Relaxed point defects in LiTe2In2Sb2Ga (P-4m2)

Each is one defect in a periodic cell, named by the atoms that it adds and removes. Nearby atoms may have rearranged, and its site needn't be the most stable one. Unless it was free, the lattice is the bulk crystal's, which may come from another functional.

One In vacancy (Ga8In15Li8Sb16Te16), relaxed in r2SCAN+rVV10:
63
Lattice="8.9317 8.9317 0 0 17.8633 0 17.8633 17.8633 12.8337" pbc="T T T"
Li 4.445 8.857 0.035
Li 4.445 13.472 0.035
Li 8.952 17.789 0.035
Li 8.952 22.403 0.035
Li 8.888 9.17 0.087
Li 8.888 13.159 0.087
Li 4.509 18.101 0.087
Li 4.509 22.091 0.087
Te 4.453 11.165 1.511
Te 8.945 20.096 1.511
Te 4.475 6.574 1.576
Te 8.923 15.506 1.576
Te 4.475 15.755 1.576
Te 8.923 24.687 1.576
Te 9.186 11.165 1.977
Te 4.211 20.096 1.977
In 6.727 11.165 3.169
In 6.671 20.096 3.169
In 11.165 20.096 3.238
In 6.699 6.699 3.298
In 11.165 15.318 3.273
In 6.699 15.63 3.298
In 11.165 24.874 3.273
Sb 11.165 12.86 4.792
Sb 11.165 27.333 4.792
Sb 11.165 17.742 4.859
Sb 15.611 17.901 4.95
Sb 15.611 22.291 4.95
Sb 11.165 22.451 4.859
Sb 15.65 26.833 4.95
Sb 15.65 31.223 4.95
Ga 8.979 9.032 6.344
Ga 8.979 13.297 6.344
Ga 13.35 26.896 6.344
Ga 13.35 31.16 6.344
Ga 8.965 17.828 6.388
Ga 13.364 17.828 6.388
Ga 8.965 22.365 6.388
Ga 13.364 22.365 6.388
Sb 13.359 15.564 7.822
Sb 13.353 20.096 7.838
Sb 17.902 24.495 7.822
Sb 13.359 24.629 7.822
Sb 17.907 29.028 7.838
Sb 17.902 33.56 7.822
Sb 17.826 20.096 7.943
Sb 13.435 29.028 7.943
In 15.63 15.63 9.501
In 15.63 24.562 9.501
In 15.559 20.096 9.583
In 20.096 20.096 9.602
In 20.096 24.5 9.584
In 15.702 29.028 9.583
In 20.096 29.028 9.589
In 20.096 33.556 9.584
Te 20.096 22.305 11.337
Te 20.096 26.765 11.253
Te 24.532 26.773 11.253
Te 20.096 31.291 11.253
Te 24.532 31.283 11.253
Te 24.593 35.705 11.253
Te 20.096 35.75 11.337
Te 24.593 40.214 11.253
